Relaxed structures: amorphous Si78Al22 oxynitride with 50% N

A learned potential made each cell by melting and quenching, and DFT then relaxed it at 0 K.

A cell of the glass, with its volume free (Al9N31O31Si32), relaxed in r2SCAN+rVV10:
103
Lattice="10.611 0 0 0 10.611 0 0 0 10.611" pbc="T T T"
O 1.949 8.861 0.035
Si 8.027 3.562 0.214
O 9.275 2.186 0.308
Si 4.865 3.216 0.255
O 6.477 3.147 0.394
N 4.043 1.732 0.717
N 4.087 4.703 0.775
Si 3.269 8.406 0.839
Si 0.413 2.487 0.874
O 8.838 10.35 0.899
O 0.905 0.918 1.08
Al 7.696 8.849 1.12
N 8.363 4.664 1.382
Al 7.019 6.02 1.361
Si 9.476 5.996 1.381
N 8.382 7.251 1.416
N 3.813 9.683 1.768
Si 4.214 0.608 1.961
O 2.937 7.383 2.059
O 0.305 9.013 2.094
N 0.549 3.253 2.361
Si 0.768 10.512 2.406
Al 8.249 0.392 2.538
Si 4.468 4.947 2.499
N 0.1 6.191 2.537
N 7.07 9.655 2.627
O 5.144 3.412 2.657
N 5.74 6.088 2.708
O 7.487 1.911 2.879
O 9.999 0.794 3.085
Al 1.239 4.873 3.148
Si 0.196 7.769 3.181
N 5.064 0.858 3.386
Al 3.079 8.574 3.433
Si 6.027 2.311 3.484
N 3.114 4.95 3.628
Si 10.561 2.312 3.655
N 1.92 10.402 3.659
Si 5.88 9.862 3.794
O 9.485 8.294 4.027
N 4.88 8.487 4.138
Si 5.844 7.032 4.167
N 1.517 7.671 4.294
O 9.411 3.121 4.446
N 1.004 2.098 4.953
N 6.398 3.037 5
O 0.769 4.878 4.955
Si 1.684 0.58 5.133
O 6.719 10.352 5.122
Si 3.483 5.33 5.248
N 7.261 7.162 5.224
N 5.105 5.87 5.33
Si 1.051 6.528 5.423
Si 8.835 7.806 5.424
Al 8.108 2.721 5.541
Si 5.742 4.284 5.872
Al 0.053 3.52 5.965
N 10.135 6.83 6.135
O 2.911 0.392 6.2
O 2.462 6.127 6.229
N 8.555 1.182 6.406
O 4.122 3.937 6.351
Si 7.6 10.365 6.453
O 8.89 3.994 6.606
N 8.714 9.043 6.657
Al 6.356 6.616 6.779
N 0.536 10.441 6.834
N 6.493 4.77 7.264
Si 9.954 1.104 7.359
N 0.139 2.526 7.573
Si 2.171 10.451 7.569
O 6.562 10.342 7.675
Si 10.012 6.603 7.812
Si 10.015 9.341 7.766
O 2.324 3.712 7.921
Si 8.036 4.609 7.875
O 2.555 8.965 7.977
Si 3.908 3.93 8.06
O 8.463 6.183 8.103
O 5.805 7.567 8.057
O 0.309 5.286 8.189
Si 1.427 2.55 8.615
N 10.603 7.985 8.574
O 4.182 5.369 8.701
N 9.634 0.135 8.801
N 2.308 1.074 8.821
N 4.505 2.808 9.168
O 8.287 3.776 9.228
Al 1.733 8.019 9.197
Si 6.312 10.296 9.256
O 4.714 10.602 9.358
Si 3.814 1.284 9.633
Si 0.793 5.034 9.736
Si 5.862 7.542 9.668
O 7.235 0.928 9.85
O 2.078 6.109 9.859
N 1.053 3.349 10.139
Si 8.797 0.661 10.172
Si 3.752 5.903 10.184
N 6.711 8.934 10.158
O 6.398 6.148 10.317
N 4.223 7.518 10.305
O 10.279 5.732 10.581

A cell of the glass, with its volume free (Al9N31O31Si32), relaxed in r2SCAN+rVV10:
103
Lattice="10.5827 0 0 0 10.5827 0 0 0 10.5827" pbc="T T T"
O 0.828 3.556 0.062
O 0.973 8.469 0.139
O 6.882 3.769 0.186
Si 2.435 7.858 0.45
Si 5.313 3.608 0.572
Si 7.751 8.669 0.578
N 5.56 10.533 0.563
Si 4.6 1.379 0.688
N 9.023 7.526 0.816
O 4.397 4.845 1.029
Si 8.427 5.916 1.127
O 3.095 0.966 1.187
O 9.487 4.713 1.45
Si 0.313 3.841 1.591
Al 2.946 5.593 1.595
N 5.274 2.487 1.911
N 2.845 7.439 2.048
N 6.973 8.749 2.143
Si 5.854 9.986 2.133
O 7.391 5.975 2.341
N 1.385 4.945 2.399
O 0.283 2.456 2.501
Si 3.017 0.403 2.715
N 4.307 9.767 2.768
O 6.599 0.604 3.043
Si 3.893 8.146 3.116
O 9.497 0.341 3.154
Si 6.26 2.408 3.238
N 1.455 10.398 3.163
O 7.918 2.478 3.366
Al 6.786 7.266 3.354
Si 0.34 1.118 3.463
Si 0.653 5.762 3.649
Si 8.12 0.886 3.714
O 0.49 7.331 3.74
N 3.218 1.679 3.841
N 4.973 7.055 3.789
O 3.876 4.575 3.989
Al 1.245 8.847 4.183
O 3.041 8.71 4.48
Si 4.008 3.053 4.618
O 10.285 4.872 4.562
N 5.725 2.865 4.75
Si 4.292 5.906 4.871
O 7.357 7.33 5.035
O 7.92 0.273 5.168
N 0.609 1.376 5.211
Si 2.349 1.408 5.32
O 2.709 6.341 5.327
O 5.511 9.782 5.352
O 7.752 4.894 5.735
Si 3.983 9.455 5.698
N 2.895 2.904 5.93
Si 9.384 4.531 5.928
O 1.135 8.587 6.03
N 3.081 0.157 6.236
N 8.98 2.879 6.176
N 5.322 5.628 6.23
Si 6.953 6.29 6.195
Si 6.718 10.496 6.202
Al 7.023 3.022 6.251
Si 2.387 7.472 6.5
Si 10.256 1.867 6.694
O 6.254 1.342 6.826
O 3.817 8.235 6.759
N 9.925 5.568 7.126
O 7.248 9.506 7.294
Al 0.439 9.629 7.514
N 9.795 0.435 7.581
Si 2.469 3.073 7.575
N 0.743 2.85 7.815
Si 5.05 4.757 7.807
N 7.475 6.736 7.845
N 1.903 6.798 7.923
Si 3.151 0.172 8.005
N 6.404 3.659 7.978
Si 0.249 6.647 8.002
N 3.403 4.35 8.095
N 10.078 8.217 8.243
Al 8.215 8.506 8.217
O 3.026 1.736 8.318
O 1.877 9.896 8.434
Al 5.7 1.446 8.61
N 4.709 10.385 8.598
Al 8.819 5.46 8.695
Al 3.139 5.899 8.978
N 4.991 6.038 8.978
Si 8.971 0.583 9.181
N 7.485 1.422 9.244
N 9.039 3.745 9.186
Si 6.439 6.729 9.283
Si 10.515 2.926 9.391
Si 7.492 3.122 9.356
O 10.29 6.293 9.568
Si 5.057 9.405 9.925
O 10.102 1.453 10
N 4.808 2.43 10.006
N 6.435 8.289 9.98
N 8.805 9.538 9.965
Si 10.089 8.069 10.115
O 7.654 5.9 10.151
O 3.678 8.594 10.31
O 2.42 6.256 10.537

A cell of the glass, with its volume free (Al9N31O31Si32), relaxed in r2SCAN+rVV10:
103
Lattice="10.7812 0 0 0 10.7812 0 0 0 10.7812" pbc="T T T"
O 2.746 3.602 0.024
Al 3.939 2.132 0.15
O 10.222 5.302 0.295
N 2.729 0.831 0.603
O 7.875 3.672 0.586
N 10.299 10.626 0.631
Si 10.682 1.453 0.754
N 5.014 5.176 0.751
Si 2.622 7.57 0.763
Si 9.087 4.653 1.234
N 6.455 7.732 1.224
Al 6.271 3.803 1.403
Si 0.069 9.013 1.36
O 4.938 2.436 1.677
Si 5.228 6.581 1.762
O 3.844 7.462 1.842
O 1.341 7.604 1.803
N 8.105 5.789 2.047
Si 1.981 0.645 2.139
N 0.696 1.882 2.19
Si 7.939 7.451 2.156
N 9.446 8.315 2.263
N 1.345 9.899 2.363
N 9.701 3.933 2.742
O 6.867 3.515 3.132
O 3.097 1.053 3.228
Si 4.281 2.147 3.25
O 5.511 6.039 3.257
Al 2.013 8.522 3.282
Si 10.705 2.794 3.43
Al 8.213 4.751 3.558
O 7.299 7.802 3.635
O 7.789 1.057 3.683
O 3.709 3.565 3.669
Si 9.77 8.593 3.941
O 9.878 10.212 3.915
O 1.799 5.58 4.111
O 0.485 7.893 4.169
Si 6.91 2.317 4.26
N 5.406 1.55 4.386
Si 6.464 6.644 4.466
Si 9.013 0.576 4.63
N 9.887 1.982 4.695
O 1.04 3.19 4.799
Al 2.554 4.181 4.752
N 2.793 7.939 4.857
Si 1.533 6.835 5.031
O 4.27 9.979 5.003
N 7.567 5.532 5.067
O 6.676 9.829 5.158
Si 5.509 0.178 5.405
O 5.394 7.353 5.465
N 9.089 8.171 5.456
Si 4.184 8.445 5.618
O 7.434 2.886 5.664
Si 10.638 2.686 6.016
Si 7.841 9.212 6.103
N 8.673 10.756 6.21
O 2.993 4.356 6.408
Al 7.893 4.398 6.459
N 0.701 6.598 6.459
N 9.875 4.059 6.741
Si 10.24 7.787 6.69
O 2.704 0.39 6.93
N 0.165 1.366 7.11
N 5.493 0.522 7.154
O 10.775 9.254 7.181
O 5.049 3.02 7.332
N 4.302 8.847 7.316
Si 9.951 10.707 7.291
Si 10.645 5.417 7.441
N 7.222 8.271 7.404
Si 4.03 10.521 7.603
Si 3.56 3.618 7.717
N 9.545 6.701 7.844
Si 1.642 1.107 7.96
N 7.086 5.354 7.957
Si 5.884 1.905 8.228
Si 5.707 8.528 8.231
Si 7.937 6.893 8.262
N 2.284 2.634 8.4
O 7.489 2.153 8.471
Si 5.598 5.558 8.69
N 4.138 4.776 8.897
O 0.677 5.064 8.853
N 9.365 10.702 8.875
Al 8.981 1.69 9.229
N 1.303 10.687 9.197
O 3.906 10.719 9.196
N 5.472 7.125 9.258
O 6.183 9.378 9.606
O 5.208 2.075 9.724
Al 1.176 3.472 9.668
Si 10.595 9.966 9.815
O 7.99 7.341 9.852
N 10.445 2.438 10.204
Si 2.672 10.413 10.191
Al 0.468 6.457 10.262
Si 6.556 7.956 10.365
Si 3.563 5.049 10.542
N 0.079 8.364 10.459
N 2.357 6.232 10.602
O 2.905 8.921 10.726
